Relaxed surfaces of SrIn2As2 (P63/mmc)

Miller indices refer to the conventional cell with roughly a = 4.2 Å, c = 18.2 Å. A slab's termination, or an adsorbate's site, needn't be the most stable one. Unless it was free, the lattice is the bulk crystal's, which may come from another functional.

A (10-10) slab (12 As, 12 In and 6 Sr atoms), relaxed in r2SCAN:
30
Lattice="4.2508 0 0 0 18.2195 0 0 0 27.6709" pbc="T T F"
In 2.125 12.279 8.369
In 2.125 15.051 8.369
As 0 10.825 8.79
As 0 16.504 8.79
Sr 2.125 0.238 10.239
Sr 2.125 8.872 10.239
In 0 12.235 11.321
In 0 15.094 11.321
As 0 2.011 11.413
As 0 7.098 11.413
As 2.125 11.104 12.509
As 2.125 16.225 12.509
In 2.125 3.15 12.596
In 2.125 5.96 12.596
Sr 0 0 13.835
Sr 0 9.11 13.835
In 2.125 12.259 15.075
In 2.125 15.07 15.075
As 2.125 1.995 15.162
As 2.125 7.115 15.162
In 0 3.125 16.35
In 0 5.984 16.35
As 0 11.121 16.257
As 0 16.208 16.257
Sr 2.125 9.347 17.432
Sr 2.125 17.982 17.432
As 0 1.716 18.881
As 0 7.394 18.881
In 2.125 3.169 19.302
In 2.125 5.941 19.302

A (10-11) slab (24 As, 24 In and 12 Sr atoms), relaxed in r2SCAN with the first 24 atoms held:
60
Lattice="8.5016 0 0 2.1254 18.5877 0 0 0 27.7971" pbc="T T F"
As 2.125 5.283 11.91
As 6.376 5.283 11.91
In 4.251 1.15 12.327
In 8.502 1.15 12.327
In 4.251 3.891 12.88
In 8.502 3.891 12.88
In 2.125 10.323 12.928
In 6.376 10.323 12.928
Sr 4.251 16.4 12.904
Sr 8.502 16.4 12.904
In 2.125 13.063 13.482
In 6.376 13.063 13.482
As 4.251 8.93 13.899
As 8.502 8.93 13.899
As 2.125 18.103 14.5
As 6.376 18.103 14.5
Sr 2.125 6.742 14.708
Sr 6.376 6.742 14.708
As 4.251 13.969 14.917
As 8.502 13.969 14.917
As 4.251 4.554 15.518
As 8.502 4.554 15.518
In 2.125 0.421 15.935
In 6.376 0.421 15.935
As 5.181 15.221 7.564
As 7.581 15.222 7.568
Sr 2.124 17.246 9.395
Sr 6.376 17.447 9.462
In 4.411 13.958 9.791
In 8.344 13.956 9.793
In 4.275 11.142 9.95
In 8.477 11.14 9.952
As 6.376 9.532 10.27
As 2.126 9.591 10.274
As 2.082 0.245 10.914
As 6.419 0.247 10.914
Sr 4.249 7.298 11.124
Sr 8.503 7.299 11.125
As 2.127 14.683 11.188
As 6.377 14.74 11.427
In 2.128 3.201 16.496
In 6.374 3.202 16.495
Sr 2.126 15.702 16.514
Sr 6.376 15.705 16.507
In 4.295 9.338 16.63
In 8.458 9.338 16.63
In 3.576 12.039 16.601
In 9.174 12.04 16.602
As 2.126 8.112 17.605
As 6.375 8.114 17.647
As 4.213 17.239 18.108
As 8.54 17.237 18.107
Sr 4.238 6.027 18.316
Sr 8.514 6.041 18.323
In 6.377 18.363 18.951
As 2.083 3.903 19.225
As 6.419 3.915 19.22
In 8.497 2.144 19.29
In 4.255 2.492 19.449
In 2.125 17.89 19.889

A (20-21) slab (24 As, 24 In and 12 Sr atoms), relaxed in r2SCAN with the first 27 atoms held:
60
Lattice="4.2508 0 0 2.1254 36.6244 0 0 0 28.8055" pbc="T T F"
In 2.125 5.306 11.949
As 4.251 19.608 12.16
As 2.125 10.421 12.466
Sr 2.125 35.884 12.571
As 4.251 24.723 12.677
As 2.125 15.536 12.982
In 4.251 29.838 13.194
Sr 4.251 8.324 13.487
In 2.125 20.651 13.499
In 4.251 32.62 13.475
In 2.125 23.433 13.78
As 2.125 1.111 13.992
As 2.125 28.549 14.297
Sr 4.251 17.387 14.403
As 2.125 6.226 14.508
As 2.125 33.663 14.814
In 2.125 11.341 15.025
In 4.251 2.154 15.33
In 2.125 14.123 15.306
Sr 4.251 26.451 15.318
In 4.251 4.936 15.612
As 2.125 19.238 15.823
As 4.251 10.051 16.128
Sr 4.251 35.514 16.234
As 2.125 24.353 16.34
As 4.251 15.166 16.645
In 2.125 29.468 16.857
In 2.125 12.003 8.427
As 4.251 10.524 8.721
In 2.125 14.752 8.711
Sr 4.251 36.228 9.099
As 4.251 16.149 9.281
In 2.125 33.37 9.505
Sr 2.125 8.435 9.92
In 2.125 30.535 10.121
As 4.251 1.405 10.251
As 4.251 28.931 10.596
As 4.251 6.547 10.864
Sr 2.125 17.968 10.863
As 4.251 34.008 11.172
In 4.251 11.672 11.381
In 2.125 2.499 11.518
In 4.251 14.522 11.67
Sr 2.125 26.747 11.677
Sr 2.125 8.197 17.06
In 4.251 20.257 17.134
In 2.125 32.398 17.226
In 4.251 23.107 17.423
As 4.251 0.633 17.752
Sr 2.125 16.809 17.941
As 4.251 28.263 17.948
As 4.251 6.155 18.252
In 2.125 1.987 18.378
As 4.251 33.163 18.467
In 2.125 4.72 18.674
Sr 2.125 26.359 18.916
As 4.251 18.632 19.526
In 2.125 20.031 20.094
As 4.251 24.26 20.077
In 2.125 22.783 20.377

A (0001) slab (8 As, 8 In and 4 Sr atoms), relaxed in r2SCAN:
20
Lattice="4.2508 0 0 0 7.3626 0 0 0 30.8237" pbc="T T F"
In 4.24 5.113 7.066
In 2.114 1.155 8.273
As 4.24 2.604 8.704
As 2.114 6.059 8.871
Sr 2.114 3.731 10.853
Sr 4.24 7.285 10.879
As 2.114 1.234 12.827
As 4.24 4.885 12.874
In 4.24 2.429 14.023
In 2.114 6.149 14.019
In 4.24 2.426 16.815
In 2.114 6.148 16.821
As 2.114 1.234 18.014
As 4.24 4.884 17.964
Sr 2.114 3.73 19.987
Sr 4.24 7.283 19.959
As 2.114 6.058 21.968
As 4.24 2.603 22.136
In 2.114 1.154 22.566
In 4.24 5.111 23.773
